Relaxed crystal structures

Ca2SnGeN4 (Pmn21), relaxed in r2SCAN:
{"group": "Pmn2_1", "cell": {"a": 6.753, "b": 6.608, "c": 5.442}, "sites": [["Ca", "4b", 0.2484, 0.1703, 0], ["Sn", "2a", 0, 0.3563, 0.48], ["Ge", "2a", 0, 0.6546, 0.9746], ["N", "2a", 0, 0.3951, 0.1025], ["N", "2a", 0, 0.6341, 0.6359], ["N", "4b", 0.234, 0.8088, 0.053]]}

Mg2SnSiN4 (Pmn21), relaxed in r2SCAN:
{"group": "Pmn2_1", "cell": {"a": 6.393, "b": 5.779, "c": 5.243}, "sites": [["Mg", "4b", 0.2486, 0.1659, 0], ["Sn", "2a", 0, 0.3511, 0.4953], ["Si", "2a", 0, 0.6682, 0.992], ["N", "2a", 0, 0.3797, 0.0994], ["N", "2a", 0, 0.671, 0.6597], ["N", "4b", 0.224, 0.8188, 0.1007]]}

Mg2SnSiN4 (I-4), relaxed in r2SCAN:
{"group": "I-4", "cell": {"a": 4.701, "c": 8.816}, "sites": [["Mg", "2a", 0, 0, 0], ["Mg", "2c", 0, 0.5, 0.25], ["Sn", "2b", 0, 0, 0.5], ["Si", "2d", 0, 0.5, 0.75], ["N", "8g", 0.2822, 0.2199, 0.1374]]}

PbMg2GeN4 (Pmn21), relaxed in r2SCAN:
{"group": "Pmn2_1", "cell": {"a": 6.662, "b": 5.884, "c": 5.425}, "sites": [["Mg", "4b", 0.2487, 0.166, 0], ["Pb", "2a", 0, 0.345, 0.497], ["Ge", "2a", 0, 0.6709, 0.9946], ["N", "2a", 0, 0.3649, 0.0905], ["N", "2a", 0, 0.6848, 0.6517], ["N", "4b", 0.2235, 0.8295, 0.1153]]}

Ca2PbGeN4 (Pmn21), relaxed in r2SCAN:
{"group": "Pmn2_1", "cell": {"a": 6.922, "b": 6.645, "c": 5.523}, "sites": [["Ca", "4b", 0.2478, 0.1706, 0], ["Pb", "2a", 0, 0.3545, 0.4841], ["Ge", "2a", 0, 0.6584, 0.9777], ["N", "2a", 0, 0.3941, 0.0885], ["N", "2a", 0, 0.6467, 0.6428], ["N", "4b", 0.2215, 0.8149, 0.0633]]}
